Relaxed structures from a DFT study of these cases:
- an In vacancy with added H near the interface of amorphous Al2O3 on amorphous In3GaZn2O8
- an In vacancy near the interface of amorphous Al2O3 on amorphous In3GaZn2O8

They can include metastable forms and reference structures, such as a clean host or a free molecule. Learned potentials proposed many of the starting structures, and made any amorphous part.

A periodic cell (Al52Ga10In29O158Zn20, charge -3), relaxed in HSE06:
269
Lattice="11 0 0 0 11 0 0 0 26.1985" pbc="T T T"
O 7.536 9.443 0.22
O 0.386 10.105 0.173
In 8.301 3.505 0.306
In 2.579 3.778 0.603
O 5.573 7.142 0.582
Zn 3.569 0.383 0.76
Zn 6.932 0.192 0.854
O 9.264 5.172 1.002
Ga 5.756 5.254 1.042
O 5.962 3.161 1.109
In 3.503 7.473 1.077
O 1.346 7.726 1.121
In 9.375 9.117 1.117
O 3.875 5.234 1.375
In 0.12 6.024 1.422
Zn 0.045 2.488 1.562
O 9.174 2.296 1.712
O 3.268 9.707 1.72
O 3.27 2.086 1.862
Zn 1.331 9.736 1.941
O 1.039 4.037 2.248
O 5.844 0.149 2.437
O 9.438 7.498 2.404
O 0.84 0.868 2.553
O 8.825 10.551 2.556
O 6.532 5.67 2.738
Zn 8.466 5.721 2.707
In 5.335 2.145 2.789
O 3.937 7.292 3.121
Ga 2.331 1.623 3.444
Zn 4.133 5.215 3.399
Ga 10.313 0.15 3.475
Zn 8.862 2.726 3.561
O 0.563 6.547 3.592
O 0.212 9.491 3.577
In 4.266 9.518 3.565
O 7.131 2.014 3.954
O 9.434 4.514 4.026
O 4.748 3.567 4.13
Ga 10.15 7.74 4.128
O 3.588 0.482 4.212
O 6.14 8.992 4.175
In 7.246 10.771 4.229
In 0.642 4.488 4.317
Zn 2.323 7.161 4.276
In 6.421 6.954 4.599
O 9.921 1.443 4.658
O 1.727 2.647 4.834
O 2.663 5.327 4.797
O 8.507 7.146 4.986
O 2.939 8.786 5.144
Zn 1.148 9.499 5.35
In 6.294 2.962 5.654
O 6.802 5.065 5.735
O 8.73 10.178 5.691
O 10.788 8.155 5.847
O 6.373 0.645 6.037
Zn 4.288 0.672 6.028
In 8.928 5.042 6.06
In 3.094 4.084 6.311
O 0.098 4.947 6.285
O 5.18 7.084 6.282
Zn 1.188 1.635 6.463
In 9.04 1.039 6.613
O 4.463 2.542 6.592
O 8.121 3.036 6.797
O 1.215 10.712 6.786
In 8.838 8.493 6.993
Zn 0.337 6.683 7.081
In 3.91 8.434 7.126
Zn 5.813 5.613 7.392
O 10.611 1.953 7.451
O 4.268 10.46 7.507
O 9.292 6.475 7.598
O 2.068 2.924 7.702
O 1.802 7.867 7.762
O 4.122 4.869 8.088
In 6.335 10.929 8.086
O 7.174 8.922 8.201
Ga 0.958 9.551 8.169
O 8.297 0.672 8.606
O 10.242 9.076 8.642
In 3.951 2.76 8.747
O 5.9 1.97 8.889
In 7.769 2.896 8.93
In 0.269 3.006 9.013
O 6.793 5 9.019
O 4.211 8.248 9.205
Zn 8.611 5.779 9.273
O 9.481 4.012 9.668
Zn 2.456 7.467 9.698
O 1.698 9.887 9.818
O 3.154 1.291 10.048
In 3.775 10.22 10.043
O 5.781 10.548 10.106
O 1.683 3.636 10.33
In 4.986 5.497 10.29
Ga 10.314 8.195 10.307
In 6.726 8.594 10.258
O 0.637 6.953 10.411
O 8.695 7.318 10.445
O 10.544 1.494 10.492
In 8.852 0.173 10.697
Zn 1.233 0.579 10.67
O 4.57 3.476 10.746
Zn 5.87 1.918 10.947
O 7.846 2.053 10.985
O 3.209 6.255 10.971
O 6.164 6.894 11.3
Ga 2.946 2.755 11.528
In 1.45 5.317 11.508
O 10.273 9.591 11.564
In 9.455 3.116 11.794
O 7.552 9.912 11.796
Zn 7.918 6.411 12.062
O 3.975 9.773 12.148
O 1.962 1.357 12.289
O 10.914 4.383 12.588
O 8.091 4.585 12.593
Zn 5.78 10.563 12.591
O 5.326 1.491 12.758
O 2.739 4.11 12.802
O 10.002 1.456 13.312
Ga 9.993 8.935 13.276
O 8.61 7.657 13.439
In 2.635 9.241 13.554
Ga 0.83 1.287 13.665
O 0.636 8.18 13.743
Zn 3.442 5.39 13.917
Ga 5.823 2.399 14.226
O 3.008 7.293 14.228
Al 0.176 4.179 14.299
Al 7.788 4.287 14.283
O 5.778 4.274 14.369
O 7.666 2.516 14.533
O 1.382 10.742 14.472
O 6.256 10.237 14.551
In 7.216 8.451 14.662
O 0.895 2.684 14.836
O 9.457 9.896 14.827
O 1.302 5.359 14.902
O 9.584 4.461 15.05
Al 1.063 7.1 15.103
In 9.097 1.103 15.187
O 7.497 5.699 15.408
O 3.167 9.319 15.717
O 5.203 1.573 15.832
Al 5.716 5.449 15.844
O 5.652 7.46 15.804
O 3.942 5.664 15.862
O 10.328 7.202 15.876
Al 3.683 7.554 15.971
Al 6.066 0.002 16.125
Al 9.15 5.894 16.054
Al 1.841 10.395 16.168
Al 9.81 8.882 16.275
O 2.884 3.386 16.448
Al 1.211 2.522 16.617
Al 2.265 5.091 16.576
O 1.983 6.998 16.648
O 8.106 8.406 16.635
O 7.718 0.408 16.681
O 10.309 1.936 16.772
O 2.005 0.97 16.882
Al 4.464 2.816 16.942
O 0.335 9.623 16.916
O 5.716 4.11 17.136
O 0.52 4.168 17.176
O 5.536 9.759 17.282
Al 6.501 8.058 17.447
Al 9.751 3.475 17.488
O 8.948 5.092 17.615
O 7.983 2.867 17.866
O 4.049 7.698 17.883
O 6.708 6.326 18.032
Al 7.217 4.512 18.073
Al 7.871 1.177 18.273
Al 4.166 9.368 18.312
O 2.633 10.151 18.273
O 4.205 1.9 18.417
O 2.515 5.193 18.389
Al 0.86 9.531 18.649
Al 2.536 1.012 18.687
Al 2.672 6.899 18.711
O 1.399 2.447 18.779
Al 1.094 4.294 19.037
O 6.463 0.535 19.169
O 1.331 7.932 19.195
O 6.796 8.508 19.213
O 9.292 0.791 19.308
O 10.153 3.391 19.287
O 10.157 9.017 19.253
Al 10.86 1.758 19.518
O 0.03 5.666 19.522
O 0.764 0.113 19.556
Al 7.223 6.797 19.693
Al 5.059 1.482 19.931
O 7.479 4.68 19.891
Al 10.672 7.373 19.913
Al 9.4 4.981 19.976
O 8.923 6.766 20.071
O 4.545 9.361 20.125
Al 9.479 10.282 20.227
Al 6.386 9.95 20.263
O 3.34 0.839 20.405
O 3.438 6.745 20.399
O 1.867 4.215 20.831
O 5.867 2.808 20.922
O 5.941 6.38 20.881
O 7.974 10.15 21.059
Al 4.793 7.735 21.198
O 0.439 1.838 21.261
Al 6.122 4.625 21.266
Al 0.945 0.132 21.432
O 5.563 0.341 21.398
Al 2.943 5.463 21.488
Al 3.787 10.439 21.471
O 0.12 7.414 21.633
O 2.076 9.785 21.559
O 9.747 4.639 21.71
O 10.399 10.362 21.72
O 6.143 8.753 21.938
Al 1.383 3.049 22.042
O 4.348 4.555 22.148
Al 6.423 1.693 22.238
Al 1.692 8.099 22.351
Al 0.12 5.731 22.515
O 3.623 8.204 22.532
Al 7.547 9.481 22.625
O 8.113 2.141 22.686
O 1.914 6.256 22.684
O 7.141 4.755 22.813
Al 8.711 3.876 22.906
O 2.771 2.37 22.964
O 0.67 4.019 23.274
O 3.953 10.862 23.294
O 0.992 0.374 23.432
O 8.981 8.852 23.447
Al 10.462 9.952 23.414
Al 4.125 3.395 23.473
O 7.029 10.961 23.612
O 5.561 2.348 23.66
O 0.745 8.758 23.848
Al 2.628 0.837 23.853
O 10.102 5.96 23.933
O 5.004 6.374 24.087
Al 8.344 1.197 24.215
Al 6.555 5.707 24.214
Al 4.125 7.834 24.166
Al 5.374 10.731 24.346
Al 9.293 7.374 24.443
O 9.792 0.256 24.537
O 9.286 3.488 24.55
O 7.572 7.069 24.789
O 5.367 9.028 24.773
Al 0.004 3.985 24.886
Al 0.489 0.653 25.325
O 4.006 3.388 25.253
O 2.815 8.027 25.319
O 2.316 0.718 25.535
O 7.438 1.736 25.634
Al 5.657 2.545 25.582
O 6.607 4.591 25.579
Al 1.006 8.425 25.621
O 5.157 0.72 25.8
O 0.339 2.382 25.786
O 10.223 7.862 25.843
Al 6.546 8.161 25.778
O 1.039 4.962 25.947

A periodic cell (Al52Ga10In29O158Zn20, charge -3), relaxed in HSE06:
269
Lattice="11 0 0 0 11 0 0 0 26.1985" pbc="T T T"
O 7.548 9.473 0.198
O 0.331 10.043 0.175
In 8.221 3.5 0.437
In 2.574 3.789 0.629
O 5.558 7.196 0.597
Zn 6.923 0.217 0.807
Zn 3.58 0.366 0.76
Ga 5.756 5.309 1.036
In 9.394 9.121 1.049
O 5.981 3.156 1.112
O 9.189 5.148 1.105
In 3.488 7.48 1.077
O 1.336 7.692 1.095
O 3.876 5.248 1.367
In 0.064 6.019 1.403
Zn 0.057 2.453 1.594
O 9.193 2.219 1.714
O 3.268 9.688 1.723
O 3.275 2.067 1.862
Zn 1.334 9.677 1.938
O 1.049 4.016 2.232
O 9.552 7.515 2.308
O 5.858 0.133 2.411
O 0.855 0.831 2.556
O 8.851 10.483 2.599
O 6.499 5.659 2.742
In 5.348 2.12 2.786
Zn 8.47 5.75 2.851
O 3.945 7.293 3.125
Ga 2.344 1.596 3.45
Zn 4.176 5.195 3.394
Ga 10.343 0.096 3.484
Zn 8.898 2.644 3.577
O 0.586 6.519 3.596
O 0.264 9.454 3.596
In 4.274 9.499 3.571
O 7.146 1.984 3.954
O 9.495 4.399 4.043
O 4.762 3.534 4.127
Ga 10.184 7.728 4.08
O 3.602 0.457 4.213
O 6.152 8.981 4.183
In 7.267 10.753 4.233
In 0.665 4.467 4.32
Zn 2.341 7.138 4.277
In 6.407 6.938 4.596
O 9.948 1.368 4.688
O 8.537 6.923 4.701
O 1.732 2.622 4.837
O 2.693 5.303 4.785
O 2.941 8.763 5.166
Zn 1.145 9.464 5.392
In 6.303 2.934 5.662
O 6.803 5.043 5.735
O 10.718 8.152 5.839
O 8.705 10.152 5.758
O 6.368 0.631 6.034
Zn 4.294 0.662 6.031
In 8.941 5.014 6.032
In 3.112 4.083 6.32
O 0.112 4.957 6.293
O 5.212 7.092 6.297
Zn 1.19 1.643 6.49
In 9.076 1.029 6.648
O 4.463 2.528 6.594
O 8.133 3.017 6.799
O 1.178 10.709 6.802
Zn 0.333 6.694 7.052
In 3.925 8.432 7.131
In 8.883 8.564 7.128
Zn 5.838 5.602 7.393
O 10.621 1.991 7.488
O 9.239 6.502 7.546
O 4.271 10.46 7.518
O 2.077 2.94 7.72
O 1.785 7.869 7.768
O 4.145 4.865 8.07
In 6.347 10.944 8.093
O 7.165 8.932 8.244
Ga 0.983 9.564 8.207
O 8.322 0.655 8.633
O 10.273 9.08 8.713
In 3.969 2.77 8.758
O 5.931 1.982 8.862
In 7.806 2.896 8.941
O 6.818 5.006 9.024
In 0.308 3.041 9.056
O 4.208 8.262 9.201
Zn 8.63 5.801 9.262
O 9.499 4.038 9.678
Zn 2.482 7.435 9.699
O 1.702 9.915 9.845
O 3.175 1.301 10.042
In 3.781 10.229 10.033
O 5.791 10.58 10.123
In 5.052 5.484 10.305
In 6.741 8.616 10.29
O 1.715 3.673 10.386
Ga 10.37 8.195 10.385
O 10.568 1.512 10.517
O 0.704 6.977 10.518
O 8.745 7.321 10.457
Zn 1.284 0.634 10.676
O 4.616 3.467 10.745
In 8.89 0.195 10.759
Zn 5.882 1.857 10.91
O 3.271 6.232 10.94
O 7.863 2.07 10.998
O 6.209 6.905 11.313
Ga 2.997 2.8 11.578
In 1.539 5.339 11.632
O 10.317 9.582 11.643
In 9.46 3.158 11.82
O 7.568 9.917 11.818
Zn 7.968 6.442 12.078
O 3.963 9.76 12.117
O 1.987 1.41 12.301
O 10.933 4.398 12.629
O 8.101 4.62 12.619
Zn 5.747 10.535 12.578
O 5.273 1.444 12.701
O 2.851 4.161 12.864
O 9.986 1.453 13.299
Ga 10.068 8.921 13.346
O 8.661 7.65 13.494
In 2.691 9.112 13.54
Ga 0.825 1.278 13.647
O 0.691 8.094 13.841
Zn 3.95 5.347 13.857
O 3.443 7.255 14.113
Ga 5.754 2.37 14.155
O 5.692 4.228 14.191
Al 0.158 4.184 14.346
Al 7.597 4.295 14.258
O 1.352 10.694 14.395
O 7.598 2.519 14.517
O 6.239 10.264 14.543
In 7.263 8.524 14.662
O 0.891 2.675 14.824
O 1.277 5.377 14.935
O 9.455 9.884 14.854
O 9.557 4.43 15.113
In 9.065 1.137 15.165
Al 0.874 7.044 15.249
O 7.414 5.668 15.446
O 3.153 9.318 15.677
O 5.169 1.585 15.799
Al 3.716 7.575 15.905
O 5.698 7.595 15.877
O 4.043 5.71 15.988
O 10.223 7.194 15.986
Al 6.035 0.036 16.11
Al 9.074 5.842 16.077
Al 1.82 10.399 16.09
Al 5.785 5.726 16.312
Al 9.777 8.923 16.348
O 2.894 3.4 16.426
Al 2.347 5.12 16.52
Al 1.226 2.521 16.595
O 2.011 7.036 16.585
O 7.698 0.405 16.657
O 10.309 1.899 16.745
O 8.081 8.503 16.685
O 2.023 0.963 16.835
Al 4.467 2.821 16.922
O 0.345 9.623 16.895
O 0.5 4.144 17.155
O 5.731 4.08 17.191
O 5.502 9.838 17.313
Al 9.763 3.451 17.434
Al 6.49 8.205 17.462
O 8.903 5.061 17.655
O 8.005 2.811 17.852
O 6.615 6.325 17.939
O 4.036 7.725 17.89
Al 7.227 4.383 18.111
Al 7.873 1.131 18.264
Al 4.139 9.387 18.327
O 2.622 10.174 18.284
O 4.219 1.903 18.405
O 2.498 5.213 18.351
Al 0.868 9.547 18.629
Al 2.554 1.024 18.659
O 1.405 2.438 18.749
Al 2.674 6.908 18.715
Al 1.081 4.295 18.988
O 6.467 0.535 19.17
O 10.157 3.381 19.242
O 1.319 7.94 19.164
O 6.764 8.492 19.221
O 10.139 9.021 19.199
O 9.292 0.776 19.29
O 0.023 5.68 19.45
O 0.741 0.107 19.549
Al 10.857 1.753 19.497
Al 7.178 6.758 19.649
Al 5.068 1.5 19.941
O 7.437 4.697 19.871
Al 9.399 4.981 19.882
Al 10.649 7.376 19.859
O 8.893 6.761 19.975
O 4.529 9.366 20.131
Al 9.476 10.273 20.21
Al 6.367 9.957 20.273
O 3.328 0.866 20.393
O 3.403 6.748 20.407
O 1.834 4.225 20.823
O 5.906 6.375 20.855
O 5.87 2.811 20.952
O 7.968 10.145 21.037
O 0.431 1.835 21.243
Al 4.774 7.743 21.201
Al 6.1 4.622 21.293
Al 0.935 0.129 21.415
O 5.551 0.353 21.379
Al 2.905 5.47 21.499
O 2.073 9.789 21.542
Al 3.78 10.472 21.452
O 9.768 4.631 21.599
O 0.079 7.419 21.591
O 10.391 10.352 21.703
O 6.125 8.768 21.942
Al 1.344 3.058 22.034
O 4.315 4.568 22.164
Al 6.472 1.671 22.287
Al 1.66 8.104 22.328
Al 0.049 5.73 22.451
O 3.588 8.179 22.53
Al 7.514 9.553 22.628
O 8.131 2.279 22.678
O 1.834 6.245 22.681
O 7.132 4.831 22.823
O 2.724 2.39 22.991
Al 8.776 4.084 22.952
O 0.582 4.002 23.273
O 3.943 10.88 23.269
O 0.978 0.366 23.416
Al 10.426 9.976 23.403
O 6.991 0.065 23.534
Al 4.101 3.397 23.481
O 8.94 8.892 23.451
O 5.545 2.376 23.667
O 9.784 5.869 23.733
Al 2.611 0.827 23.845
O 0.71 8.757 23.819
O 4.959 6.392 24.115
Al 6.515 5.743 24.228
Al 4.111 7.87 24.165
Al 8.524 1.513 24.251
Al 5.379 10.78 24.312
Al 9.219 7.368 24.379
O 9.797 0.306 24.534
O 9.298 3.35 24.584
O 7.519 7.109 24.799
O 5.354 9.073 24.762
Al 0.04 3.809 24.918
Al 0.5 0.58 25.331
O 3.98 3.385 25.267
O 2.794 8.037 25.307
O 2.316 0.599 25.522
O 7.434 1.775 25.633
Al 5.647 2.555 25.574
O 6.591 4.628 25.593
Al 0.987 8.376 25.586
O 5.153 0.737 25.791
O 0.402 2.295 25.819
O 10.226 7.763 25.755
Al 6.522 8.211 25.781
O 0.965 4.917 25.93

A periodic cell (Al52Ga10In29O158Zn20, charge +3), relaxed in HSE06:
269
Lattice="11 0 0 0 11 0 0 0 26.1985" pbc="T T T"
O 0.308 10.075 0.214
O 7.521 9.499 0.251
In 8.248 3.566 0.381
O 5.518 7.189 0.594
In 2.574 3.794 0.653
Zn 6.911 0.265 0.792
Zn 3.587 0.384 0.773
O 9.23 5.21 1.036
Ga 5.727 5.317 1.051
In 3.463 7.499 1.111
In 9.374 9.125 1.051
O 5.982 3.256 1.151
O 1.312 7.739 1.154
O 3.855 5.257 1.437
In 0.094 6.044 1.408
Zn 0.056 2.495 1.603
O 9.189 2.308 1.708
O 3.262 9.71 1.75
O 3.295 2.088 1.936
Zn 1.325 9.723 1.948
O 1.039 4.044 2.296
O 5.842 0.214 2.429
O 9.449 7.542 2.401
O 0.861 0.846 2.533
O 8.841 10.555 2.542
Zn 8.453 5.791 2.713
In 5.345 2.208 2.787
O 6.513 5.696 2.775
O 3.902 7.308 3.182
Ga 10.322 0.157 3.421
Zn 4.059 5.216 3.426
Ga 2.317 1.581 3.469
Zn 8.862 2.785 3.518
O 0.556 6.56 3.646
O 0.227 9.502 3.641
In 4.228 9.489 3.587
O 7.152 2.055 3.969
O 9.42 4.555 4.045
Ga 10.194 7.796 4.095
O 6.12 8.988 4.145
In 7.236 10.752 4.075
O 4.689 3.564 4.239
O 3.451 0.366 4.308
In 0.625 4.499 4.34
Zn 2.301 7.152 4.324
In 6.369 6.965 4.529
O 10.061 1.533 4.573
O 1.748 2.617 4.9
O 2.631 5.312 4.876
O 8.5 7.178 4.982
O 2.884 8.77 5.265
Zn 1.126 9.566 5.396
In 6.296 2.968 5.63
O 8.762 10.221 5.555
O 6.814 5.075 5.807
O 6.287 0.51 5.907
O 10.782 8.165 5.916
Zn 4.283 0.527 6.028
In 8.927 5.085 6.043
In 3.155 3.858 6.166
O 5.119 7.103 6.217
O 0.053 4.917 6.341
In 9.174 1.079 6.385
Zn 1.125 1.639 6.527
O 4.54 2.373 6.64
In 8.802 8.449 6.745
O 8.083 2.962 6.773
O 1.12 10.712 6.917
Zn 0.335 6.648 7.075
In 3.818 8.345 7.134
Zn 5.773 5.702 7.33
O 10.535 2.08 7.53
O 9.245 6.507 7.669
O 4.342 10.359 7.712
O 2.148 2.816 7.757
O 1.739 7.823 7.929
In 6.455 10.83 7.854
O 4.214 4.687 8.019
O 7.183 8.884 7.968
O 8.425 0.475 8.341
Ga 0.934 9.523 8.269
In 4.064 2.537 8.69
In 8.046 2.524 8.814
O 10.202 9.239 8.924
O 6.066 1.713 8.953
In 0.409 3.09 9.055
O 6.46 5.929 9.213
O 4.355 8.02 9.217
Zn 8.537 5.668 9.253
O 9.339 3.928 9.676
In 6.51 8.026 9.707
Zn 2.198 7.599 9.912
O 1.884 9.721 9.88
In 4.523 5.378 9.992
In 4.04 10.066 9.966
In 9.375 0.016 10.135
O 3.402 1.105 10.099
O 10.872 1.408 10.345
O 1.838 3.712 10.396
Ga 10.134 8.082 10.406
O 8.469 7.234 10.521
Zn 1.545 0.533 10.616
O 4.661 3.389 10.647
O 0.457 6.906 10.687
O 6.086 9.887 10.658
O 8.056 1.627 10.871
Zn 6.045 1.888 10.942
O 3.094 6.355 11.048
Ga 3.067 2.723 11.536
O 9.932 9.57 11.579
In 1.454 5.286 11.827
In 9.317 2.896 11.868
O 5.823 6.546 11.88
Zn 8.275 6.316 12.227
O 3.834 9.544 12.162
O 2.125 1.264 12.342
O 10.844 4.057 12.453
O 7.995 4.517 12.566
Zn 5.571 10.407 12.599
O 5.394 1.337 12.652
O 4.862 6.732 12.723
O 2.911 4.026 12.833
O 10.064 1.399 13.325
O 4.89 7.797 13.347
Ga 9.965 9.1 13.349
O 8.564 7.815 13.396
In 2.398 9.662 13.516
Ga 0.879 1.49 13.634
O 0.671 8.418 13.73
O 0.969 5.714 14.031
Ga 5.923 2.151 14.171
Al 0.015 4.264 14.182
O 5.729 3.983 14.261
Al 7.586 4.255 14.271
O 7.738 2.453 14.441
Zn 3.829 4.394 14.384
O 6.277 10.276 14.512
O 1.319 10.983 14.612
O 0.958 2.91 14.77
In 7.208 8.466 14.758
O 9.424 9.953 14.894
O 9.451 4.553 14.96
Al 0.739 7.136 14.964
In 9.165 1.125 15.225
O 7.328 5.806 15.303
O 3.057 9.236 15.498
O 5.237 1.545 15.826
O 4.057 5.872 15.799
O 10.172 7.282 15.815
Al 9.005 5.944 15.982
O 5.626 7.699 15.979
Al 3.66 7.659 16.134
Al 6.104 0.012 16.158
O 1.946 6.923 16.198
O 3.066 3.576 16.25
Al 5.793 5.843 16.348
Al 1.894 10.485 16.268
Al 9.793 8.985 16.381
Al 1.233 2.645 16.552
O 7.757 0.414 16.696
O 10.39 2.075 16.694
Al 2.339 5.201 16.685
O 8.098 8.508 16.702
O 2.109 1.14 16.836
Al 4.566 2.848 16.921
O 0.351 9.685 16.92
O 0.656 4.354 16.983
O 5.76 4.182 17.15
O 5.48 9.842 17.337
Al 9.754 3.548 17.45
O 8.876 5.123 17.514
Al 6.543 8.273 17.552
O 8.025 2.86 17.845
O 6.613 6.409 17.947
O 3.865 7.788 17.939
Al 7.25 4.441 18.126
O 2.634 10.225 18.099
Al 7.882 1.183 18.31
O 4.24 2.034 18.418
O 2.544 5.342 18.43
Al 4.144 9.454 18.43
Al 2.559 1.144 18.683
O 1.43 2.604 18.704
Al 0.857 9.628 18.669
Al 2.707 6.97 19.025
Al 1.113 4.399 19.107
O 6.461 0.575 19.163
O 10.213 3.501 19.196
O 1.337 8.019 19.174
O 10.157 9.114 19.23
O 9.341 0.854 19.285
O 6.781 8.548 19.278
O 0.027 5.776 19.424
O 0.852 0.237 19.493
Al 10.895 1.844 19.497
Al 7.194 6.802 19.714
O 7.493 4.78 19.858
Al 10.654 7.461 19.91
Al 5.089 1.561 19.962
Al 9.426 5.068 19.97
O 8.915 6.838 20.006
O 4.523 9.392 20.176
Al 9.457 10.354 20.246
O 3.371 0.883 20.342
Al 6.364 10.01 20.35
O 3.434 6.794 20.595
O 1.833 4.332 20.887
O 5.918 6.41 20.891
O 5.904 2.868 20.956
O 7.967 10.239 21.079
O 0.46 1.923 21.216
O 5.559 0.409 21.394
Al 6.096 4.659 21.358
Al 4.826 7.776 21.376
Al 0.951 0.216 21.454
O 2.067 9.857 21.521
Al 3.781 10.518 21.499
O 9.824 4.669 21.634
O 0.136 7.458 21.615
Al 2.92 5.513 21.682
O 10.412 10.425 21.697
O 6.161 8.834 21.977
Al 1.341 3.121 22.083
O 4.335 4.585 22.227
Al 6.495 1.723 22.315
Al 1.677 8.191 22.398
Al 0.081 5.795 22.537
O 3.589 8.331 22.595
O 8.15 2.333 22.698
Al 7.543 9.622 22.683
O 7.158 4.884 22.837
O 1.855 6.334 22.812
O 2.724 2.432 23.003
Al 8.8 4.141 22.99
O 0.612 4.075 23.323
O 3.953 10.959 23.291
O 0.982 0.442 23.399
Al 10.438 10.043 23.414
Al 4.107 3.404 23.526
O 8.967 8.941 23.47
O 7.005 0.125 23.572
O 5.556 2.407 23.691
O 9.77 5.919 23.756
Al 2.605 0.875 23.878
O 0.719 8.84 23.856
O 4.99 6.513 24.003
Al 6.515 5.806 24.23
Al 4.101 7.956 24.227
Al 8.522 1.545 24.267
Al 9.21 7.415 24.413
Al 5.381 10.854 24.35
O 9.811 0.355 24.555
O 9.327 3.392 24.607
O 7.513 7.16 24.837
O 5.338 9.149 24.822
Al 0.063 3.848 24.96
O 3.98 3.415 25.305
Al 0.492 0.614 25.377
O 2.776 8.061 25.359
O 2.307 0.605 25.548
Al 5.666 2.626 25.595
O 6.556 4.658 25.576
Al 0.978 8.425 25.622
O 7.435 1.834 25.654
O 5.16 0.805 25.837
O 10.229 7.785 25.793
Al 6.498 8.247 25.817
O 0.437 2.336 25.854
O 0.998 4.944 25.976
